Relaxed structures: R3m RbIO3(11-20) on F-43m GaAs(110)

3 cells of RbIO3(11-20) on 4 of GaAs(110), with [0001] along [1-10]; the film is strained by +3.3% and +3.1% in the plane and −2.0% along its normal. The learned potential PET-MAD placed the film on the substrate, for up to three pairs of terminations. DFT then relaxed up to 6 Å on each side of the interface, with the rest of the substrate held and the rest of the film rigid, and the same atoms of each slab alone.

The interface (48 As, 48 Ga, 18 I, 54 O and 18 Rb atoms), relaxed in r2SCAN+rVV10:
186
Lattice="7.9899 0 0 0 11.2994 0 0 0 56" pbc="T T F"
As 3.987 1.229 7.189
As 7.982 1.229 7.189
As 3.987 6.878 7.189
As 7.982 6.878 7.189
Ga 1.99 2.421 7.858
Ga 5.985 2.421 7.858
Ga 1.99 8.071 7.858
Ga 5.985 8.071 7.858
Ga 3.994 0.015 9.342
Ga 7.989 0.015 9.342
Ga 3.994 5.665 9.342
Ga 7.989 5.665 9.342
As 1.995 4.246 9.442
As 5.99 4.246 9.442
As 1.995 9.896 9.442
As 5.99 9.896 9.442
As 3.994 1.387 11.408
As 7.989 1.387 11.408
Ga 1.997 2.811 11.439
Ga 5.992 2.811 11.439
As 3.994 7.037 11.408
As 7.989 7.037 11.408
Ga 1.997 8.46 11.439
Ga 5.992 8.46 11.439
Ga 0 0 13.421
Ga 3.995 0 13.421
As 1.998 4.237 13.421
As 5.992 4.237 13.421
Ga 0 5.65 13.421
Ga 3.995 5.65 13.421
As 1.998 9.887 13.421
As 5.992 9.887 13.421
As 0 1.412 15.419
As 3.995 1.412 15.419
Ga 1.998 2.825 15.419
Ga 5.992 2.825 15.419
As 0 7.062 15.419
As 3.995 7.062 15.419
Ga 1.998 8.475 15.419
Ga 5.992 8.475 15.419
Ga 0 0 17.416
Ga 3.995 0 17.416
As 1.998 4.237 17.416
As 5.992 4.237 17.416
Ga 0 5.65 17.416
Ga 3.995 5.65 17.416
As 1.998 9.887 17.416
As 5.992 9.887 17.416
As 0 1.412 19.414
As 3.995 1.412 19.414
Ga 1.998 2.825 19.414
Ga 5.992 2.825 19.414
As 0 7.062 19.414
As 3.995 7.062 19.414
Ga 1.998 8.475 19.414
Ga 5.992 8.475 19.414
Ga 0 0 21.411
Ga 3.995 0 21.411
As 1.998 4.237 21.411
As 5.992 4.237 21.411
Ga 0 5.65 21.411
Ga 3.995 5.65 21.411
As 1.998 9.887 21.411
As 5.992 9.887 21.411
As 0 1.412 23.409
As 3.995 1.412 23.409
Ga 1.998 2.825 23.409
Ga 5.992 2.825 23.409
As 0 7.062 23.409
As 3.995 7.062 23.409
Ga 1.998 8.475 23.409
Ga 5.992 8.475 23.409
Ga 4.044 0.001 25.397
As 2.044 4.224 25.434
As 6.033 4.239 25.384
Ga 0.05 5.632 25.394
Ga 4.035 5.658 25.441
As 2.087 9.831 25.423
As 6.04 9.874 25.419
Ga 0.087 11.238 25.357
As 0.147 1.384 27.329
Ga 6.133 2.745 27.304
As 4.079 1.424 27.385
As 0.067 7.058 27.379
Ga 2.101 8.395 27.432
Ga 6.055 8.477 27.444
Ga 2.112 2.884 27.506
As 4.128 6.98 27.536
Ga 0.022 10.887 28.9
Ga 3.975 11.063 29.144
Ga 0.262 5.617 29.319
As 6.402 3.992 29.351
Ga 4.304 5.317 29.42
As 2.015 9.677 29.52
As 2.171 4.125 29.614
As 6.009 9.731 29.561
O 6.703 2.84 30.595
O 3.743 0.796 30.835
O 0.206 6.76 30.956
O 4.623 5.803 31.323
I 2.294 0.585 31.957
I 7.059 7.703 32.108
I 4.167 4.059 32.155
Rb 6.118 0.672 32.254
Rb 2.825 7.774 32.391
O 0.055 9.167 32.442
Rb 0.277 4.084 32.589
O 2.67 2.047 32.946
O 2.873 10.603 33.076
O 5.439 3.906 33.533
O 7.5 6.752 33.58
O 7.938 1.571 34.147
O 2.408 5.462 34.143
O 5.21 8.816 34.1
O 5.321 0.054 35.288
I 4.375 9.802 35.373
Rb 0.2 9.904 35.427
I 6.974 2.358 35.465
Rb 5.437 6.048 35.498
Rb 2.799 2.507 35.649
O 7.82 3.958 35.57
I 1.541 6.18 35.55
O 2.358 7.812 35.588
O 7.771 1.535 36.866
O 2.445 5.302 36.866
O 5.108 9.068 36.866
O 5.101 3.424 37.303
O 7.764 7.191 37.303
O 2.437 10.957 37.303
I 1.531 0.529 38.636
Rb 5.415 0.539 38.638
O 2.236 2.213 38.635
Rb 0.088 4.305 38.638
I 4.194 4.296 38.636
O 4.9 5.98 38.635
Rb 2.752 8.072 38.638
I 6.858 8.062 38.636
O 7.563 9.746 38.635
O 5.108 3.418 39.96
O 7.771 7.185 39.96
O 2.445 10.951 39.96
O 7.764 1.541 40.397
O 2.437 5.307 40.397
O 5.101 9.074 40.397
O 4.9 0.33 41.73
Rb 2.752 2.422 41.732
I 6.858 2.412 41.73
O 7.563 4.096 41.73
I 1.531 6.179 41.73
Rb 5.415 6.188 41.732
O 2.236 7.863 41.73
I 4.194 9.945 41.73
Rb 0.088 9.955 41.732
O 7.771 1.535 43.054
O 2.445 5.302 43.054
O 5.108 9.068 43.054
O 5.101 3.424 43.491
O 7.764 7.191 43.491
O 2.437 10.957 43.491
I 1.532 0.512 44.842
Rb 5.366 0.514 44.816
O 2.396 2.128 44.826
Rb 0.04 4.281 44.816
I 4.195 4.278 44.842
O 5.059 5.895 44.826
Rb 2.703 8.047 44.816
I 6.859 8.045 44.842
O 7.722 9.662 44.826
O 7.544 1.669 46.324
O 5.004 3.534 46.31
O 2.218 5.436 46.324
O 7.667 7.301 46.31
O 4.881 9.202 46.324
O 2.34 11.067 46.31
O 5.144 0.212 47.922
Rb 2.842 2.372 47.89
O 7.808 3.978 47.922
Rb 5.505 6.138 47.89
O 2.481 7.745 47.922
Rb 0.178 9.905 47.89
I 7.077 2.3 47.972
I 1.75 6.066 47.972
I 4.414 9.833 47.972
O 0.286 1.382 48.977
O 2.949 5.149 48.977
O 5.613 8.915 48.977

The strained slab of R3m RbIO3(11-20) alone (18 I, 54 O and 18 Rb atoms), relaxed in r2SCAN+rVV10:
90
Lattice="7.9899 0 0 0 11.2994 0 0 0 30.72" pbc="T T F"
O 6.23 2.821 6.597
O 0.903 6.587 6.597
O 3.566 10.354 6.597
I 5.053 3.738 7.6
O 5.8 5.395 7.65
I 7.716 7.504 7.6
O 0.473 9.162 7.65
I 2.39 11.271 7.6
Rb 6.145 0.02 7.658
O 3.137 1.629 7.65
Rb 0.818 3.787 7.658
Rb 3.481 7.553 7.658
O 0.314 1.181 9.239
O 5.526 3.107 9.23
O 2.977 4.947 9.239
O 0.2 6.874 9.23
O 5.641 8.714 9.239
O 2.863 10.64 9.229
I 7.511 1.921 10.701
O 0.387 3.521 10.708
I 2.185 5.688 10.701
O 3.05 7.288 10.708
I 4.848 9.454 10.701
O 5.714 11.054 10.708
Rb 3.358 1.935 10.754
Rb 6.021 5.702 10.754
Rb 0.694 9.468 10.754
O 0.424 1.077 12.042
O 3.087 4.844 12.042
O 5.75 8.61 12.042
O 5.743 2.966 12.479
O 0.416 6.733 12.479
O 3.08 10.499 12.479
I 2.173 0.071 13.812
Rb 6.057 0.081 13.815
O 2.878 1.755 13.812
Rb 0.73 3.847 13.815
I 4.837 3.837 13.812
O 5.542 5.521 13.812
Rb 3.394 7.614 13.815
I 7.5 7.604 13.812
O 0.215 9.288 13.812
O 5.75 2.96 15.137
O 0.424 6.727 15.137
O 3.087 10.493 15.137
O 0.416 1.083 15.574
O 3.08 4.849 15.574
O 5.743 8.616 15.574
Rb 3.394 1.964 16.909
I 7.5 1.954 16.907
O 0.215 3.638 16.906
I 2.173 5.721 16.907
Rb 6.057 5.73 16.909
O 2.878 7.405 16.906
Rb 0.73 9.497 16.909
I 4.837 9.487 16.907
O 5.542 11.171 16.906
O 0.424 1.077 18.231
O 3.087 4.844 18.231
O 5.75 8.61 18.231
O 5.743 2.966 18.668
O 0.416 6.733 18.668
O 3.08 10.499 18.668
I 2.174 0.054 20.019
Rb 6.008 0.056 19.992
O 3.038 1.67 20.003
Rb 0.682 3.823 19.992
I 4.837 3.82 20.019
O 5.701 5.437 20.003
Rb 3.345 7.589 19.992
I 7.501 7.587 20.019
O 0.375 9.203 20.003
O 0.196 1.211 21.501
O 5.646 3.076 21.486
O 2.86 4.977 21.501
O 0.319 6.843 21.486
O 5.523 8.744 21.501
O 2.982 10.609 21.486
I 7.719 1.842 23.149
Rb 3.484 1.914 23.067
O 0.46 3.52 23.098
I 2.392 5.608 23.149
Rb 6.147 5.68 23.067
O 3.123 7.287 23.098
Rb 0.82 9.447 23.067
I 5.056 9.375 23.149
O 5.787 11.053 23.098
O 0.928 0.924 24.154
O 3.591 4.691 24.154
O 6.255 8.457 24.154
